Relaxed crystal structures

KSbS2 (R-3m), relaxed in r2SCAN+rVV10:
{"group": "R-3m", "cell": {"a": 4.019, "c": 21.998}, "sites": [["K", "3a", 0, 0, 0], ["Sb", "3b", 0, 0, 0.5], ["S", "6c", 0, 0, 0.2363]]}

SrSnS2 (P21/c), relaxed in r2SCAN+rVV10:
{"group": "P2_1/c", "cell": {"a": 5.94, "b": 11.748, "c": 5.988, "beta": 95.5}, "sites": [["Sr", "4e", 0.5449, 0.1226, 0.2621], ["Sn", "4e", 0.0316, 0.1267, 0.7966], ["S", "4e", 0.0522, 0.1541, 0.365], ["S", "4e", 0.5973, 0.1236, 0.7668]]}
